Relaxed structures: Pm-3m ThTe(110) on P-6m2 MoP(10-11)

4 cells of ThTe(110) on 6 of MoP(10-11), with [1-11] along [1-210]; the film is strained by +1.9% and −4.1% in the plane and +1.1% along its normal. The learned potential PET-MAD placed the film on the substrate, for up to three pairs of terminations. DFT then relaxed up to 6 Å on each side of the interface, with the rest of the substrate held and the rest of the film rigid, and the same atoms of each slab alone.

The interface (36 Mo, 36 P, 20 Te and 20 Th atoms), relaxed in r2SCAN+rVV10:
112
Lattice="-6.4584 0 0 -1.6146 -12.7042 0 0 0 38.4" pbc="T T F"
P -4.846 -11.53 6.967
P -1.617 -11.53 6.967
P -6.461 -7.296 6.967
P -3.232 -7.296 6.967
P -4.846 -3.061 6.967
P -1.617 -3.061 6.967
Mo -4.846 -9.086 7.477
Mo -1.617 -9.086 7.477
Mo -6.46 -4.851 7.477
Mo -3.231 -4.851 7.477
Mo -4.846 -0.617 7.477
Mo -1.617 -0.617 7.477
P -6.461 -9.734 9.107
P -3.232 -9.734 9.107
P -4.847 -5.499 9.107
P -1.617 -5.499 9.107
P -6.461 -1.264 9.107
P -3.232 -1.264 9.107
Mo -4.846 -11.566 9.468
Mo -1.617 -11.566 9.468
Mo -6.46 -7.331 9.468
Mo -3.231 -7.331 9.468
Mo -4.846 -3.096 9.468
Mo -1.617 -3.096 9.468
P -6.461 -12.168 11.2
P -3.232 -12.168 11.2
P -4.847 -7.934 11.2
P -1.617 -7.934 11.2
P -6.461 -3.699 11.2
P -3.232 -3.699 11.2
Mo -6.46 -9.745 11.558
Mo -3.23 -9.745 11.558
Mo -4.845 -5.511 11.558
Mo -1.616 -5.511 11.558
Mo -6.459 -1.276 11.558
Mo -3.23 -1.276 11.558
P -4.842 -10.323 13.323
P -1.617 -10.324 13.323
P -6.454 -6.087 13.31
P -3.235 -6.098 13.31
P -1.619 -1.86 13.295
P -4.842 -1.84 13.317
Mo -3.229 -12.136 13.643
Mo -4.843 -7.908 13.646
Mo -1.614 -7.9 13.65
Mo -6.448 -3.66 13.639
Mo -3.242 -3.674 13.633
Mo -6.456 -12.129 13.655
P -1.622 -4.286 15.315
P -6.454 -8.492 15.37
P -3.229 -8.52 15.393
P -4.833 -4.231 15.4
P -6.46 -0.019 15.364
P -3.216 -0.005 15.401
Mo -3.279 -6.09 15.749
Mo -1.633 -1.858 15.717
Mo -4.87 -10.294 15.781
Mo -1.604 -10.314 15.779
Mo -6.423 -6.058 15.752
Mo -4.82 -1.807 15.77
P -3.26 -10.941 17.614
P -4.868 -6.724 17.638
P -1.613 -6.692 17.576
Mo -1.616 -4.285 17.641
P -6.453 -2.491 17.557
P -3.168 -2.456 17.599
Mo -6.532 -8.549 17.699
Mo -0.055 -0.082 17.698
P -6.504 -11.008 17.765
Mo -3.236 -8.512 17.797
Mo -4.807 -4.287 17.775
Mo -3.226 -0.034 17.82
Th -3.157 -6.109 19.969
Th -5.081 -9.641 20.054
Th -1.25 -2.881 20.145
Te -1.837 -9.31 20.334
Th -7.166 -12.65 20.373
Te -4.529 -3.127 20.529
Te -3.964 -12.641 20.553
Te -6.411 -6.215 20.67
Th -3.022 -10.96 23.131
Te -6.257 -10.965 23.208
Th -7.443 -7.806 23.154
Te -4.21 -7.825 23.174
Th -5.439 -4.648 23.205
Te -2.212 -4.619 23.177
Th -3.416 -1.463 23.186
Te -6.639 -1.449 23.241
Th -7.259 -12.569 25.903
Te -4.029 -12.569 25.903
Th -5.24 -9.393 25.903
Te -2.011 -9.393 25.903
Te -6.451 -6.216 25.903
Th -3.222 -6.216 25.903
Te -4.433 -3.041 25.903
Th -1.204 -3.041 25.903
Te -6.251 -10.978 28.602
Te -4.232 -7.802 28.602
Te -2.214 -4.626 28.602
Te -0.196 -1.45 28.602
Th -3.021 -10.974 28.676
Th -1.003 -7.798 28.676
Th -5.443 -4.622 28.676
Th -3.425 -1.446 28.676
Th -7.264 -12.561 31.168
Th -5.246 -9.385 31.168
Th -3.228 -6.208 31.168
Th -1.21 -3.033 31.168
Te -4.032 -12.565 31.506
Te -2.014 -9.389 31.506
Te -6.454 -6.212 31.506
Te -4.436 -3.036 31.506

The strained slab of Pm-3m ThTe(110) alone (20 Te and 20 Th atoms), relaxed in r2SCAN+rVV10:
40
Lattice="-6.4584 0 0 -1.6146 -12.7042 0 0 0 25.6" pbc="T T F"
Te -4.004 -12.578 7.231
Te -1.986 -9.402 7.231
Te -6.426 -6.226 7.231
Te -4.408 -3.05 7.231
Th -7.234 -12.576 7.504
Th -5.216 -9.4 7.504
Th -3.198 -6.224 7.504
Th -1.18 -3.048 7.504
Th -2.994 -10.99 10.02
Th -7.434 -7.814 10.02
Th -5.416 -4.638 10.02
Th -3.398 -1.462 10.02
Te -6.223 -10.99 10.081
Te -4.205 -7.814 10.081
Te -2.187 -4.638 10.081
Te -6.627 -1.462 10.081
Th -7.232 -12.578 12.803
Te -4.003 -12.578 12.803
Th -5.214 -9.402 12.803
Te -1.985 -9.402 12.803
Te -6.425 -6.226 12.803
Th -3.196 -6.226 12.803
Te -4.407 -3.05 12.803
Th -1.177 -3.05 12.803
Te -6.224 -10.988 15.502
Te -4.206 -7.811 15.502
Te -2.188 -4.635 15.502
Te -6.628 -1.459 15.502
Th -2.995 -10.983 15.576
Th -7.435 -7.808 15.576
Th -5.417 -4.631 15.576
Th -3.398 -1.455 15.576
Th -7.238 -12.57 18.068
Th -5.22 -9.394 18.068
Th -3.202 -6.218 18.068
Th -1.183 -3.042 18.068
Te -4.006 -12.574 18.406
Te -1.987 -9.398 18.406
Te -6.428 -6.222 18.406
Te -4.409 -3.046 18.406
